Relaxed crystal structures

MgZn2S3 (Imm2), relaxed in r2SCAN:
{"group": "Imm2", "cell": {"a": 3.869, "b": 11.629, "c": 5.487}, "sites": [["Mg", "2a", 0, 0, 0], ["Zn", "4d", 0, 0.3317, 0.0007], ["S", "2b", 0, 0.5, 0.2334], ["S", "4d", 0, 0.1715, 0.2582]]}

Li2ZnSiS4 (I-4), relaxed in r2SCAN:
{"group": "I-4", "cell": {"a": 5.552, "c": 10.049}, "sites": [["Li", "2a", 0, 0, 0], ["Li", "2c", 0, 0.5, 0.25], ["Zn", "2d", 0, 0.5, 0.75], ["Si", "2b", 0, 0, 0.5], ["S", "8g", 0.281, 0.2706, 0.1199]]}

Li2ZnSiS4 (I-42m), relaxed in r2SCAN:
{"group": "I-42m", "cell": {"a": 5.209, "c": 11.253}, "sites": [["Zn", "2a", 0, 0, 0], ["Si", "2b", 0, 0, 0.5], ["Li", "4d", 0, 0.5, 0.25], ["S", "8i", 0.2685, 0.2685, 0.1146]]}

Li2ZnSiS4 (I-4), relaxed in r2SCANh:
{"group": "I-4", "cell": {"a": 5.548, "c": 10.04}, "sites": [["Li", "2a", 0, 0, 0], ["Li", "2c", 0, 0.5, 0.25], ["Zn", "2d", 0, 0.5, 0.75], ["Si", "2b", 0, 0, 0.5], ["S", "8g", 0.2809, 0.2708, 0.1196]]}

Li2ZnGeS4 (I-4), relaxed in r2SCAN:
{"group": "I-4", "cell": {"a": 5.579, "c": 10.265}, "sites": [["Li", "2a", 0, 0, 0], ["Li", "2c", 0, 0.5, 0.25], ["Zn", "2d", 0, 0.5, 0.75], ["Ge", "2b", 0, 0, 0.5], ["S", "8g", 0.2735, 0.263, 0.1233]]}

LiZn2AlS4 (I-4), relaxed in r2SCAN:
{"group": "I-4", "cell": {"a": 5.364, "c": 10.84}, "sites": [["Li", "2a", 0, 0, 0], ["Zn", "2c", 0, 0.5, 0.25], ["Al", "2d", 0, 0.5, 0.75], ["Zn", "2b", 0, 0, 0.5], ["S", "8g", 0.2604, 0.2469, 0.1287]]}

Mg2ZnBeS4 (I-4), relaxed in r2SCAN:
{"group": "I-4", "cell": {"a": 5.437, "c": 10.603}, "sites": [["Mg", "2a", 0, 0, 0], ["Mg", "2c", 0, 0.5, 0.25], ["Zn", "2d", 0, 0.5, 0.75], ["Be", "2b", 0, 0, 0.5], ["S", "8g", 0.2818, 0.2669, 0.1178]]}
